Relaxed point defects in Cu2HgSnTeS3 (Cm)

Each is one defect in a periodic cell, named by the atoms that it adds and removes. Nearby atoms may have rearranged, and its site needn't be the most stable one. Unless it was free, the lattice is the bulk crystal's, which may come from another functional.

One interstitial Te atom (Cu12Hg6S18Sn6Te7, charge -1, atomic moments summing to 0.8 μB), loosely relaxed in r2SCAN:
49
Lattice="-3.9764 -8.1271 5.6616 3.9764 -8.1271 -5.6616 8.2226 -4.0635 5.6567" pbc="T T T"
Sn 5.899 -10.998 -1.735
Te 3.993 -8.143 -1.364
S 3.963 -12.281 -0.847
Cu 4.017 -5.921 -0.054
Cu 3.633 -10.236 0.049
Cu 8.353 -9.982 0.029
Cu 4.034 -14.147 0.41
S 1.994 -1.58 0.664
S 1.945 -6.628 0.762
S 6.144 -10.05 0.991
S 6.043 -6.223 1.022
S 6.149 -14.507 1.136
S 10.334 -10.189 1.123
S 1.901 -14.168 1.238
S 1.765 -10.14 1.291
Te 1.862 -4.07 1.294
Hg 6.064 -12.217 2.407
Sn 10.096 -12.236 2.505
Hg -1.11 -4.231 2.475
Sn 1.884 -12.16 2.615
Sn 6.163 -8.146 2.585
Sn 6.17 -16.384 2.712
Hg 2.336 -16.314 2.661
Hg 2.33 -7.911 2.814
S 8.133 -12.396 3.968
Te 8.491 -16.287 4.135
S 4.307 -16.279 4.327
S 0.119 -12.155 4.306
Te 4.059 -12.213 4.291
S 4.306 -8.219 4.26
Te 0.023 -7.905 4.286
Te 8.207 -8.171 4.444
Te 4.258 -4.277 4.642
Cu 8.105 -10.691 5.394
Cu 0.136 -10.175 5.448
Cu 8.107 -5.598 5.436
Cu 8.252 -18.454 5.483
Cu 8.165 -14.125 5.52
Cu 4.139 -14.405 5.647
Cu 4.179 -10.022 5.661
Cu 4.273 -6.566 5.806
S 6.23 -10.306 6.644
S 6.178 -14.184 6.702
S 2.094 -10.075 6.689
S 6.334 -6.109 6.753
Hg 1.916 -12.187 8.136
Sn 6.125 -12.21 8.199
Hg 6.336 -16.226 8.317
S 4.145 -12.058 9.62
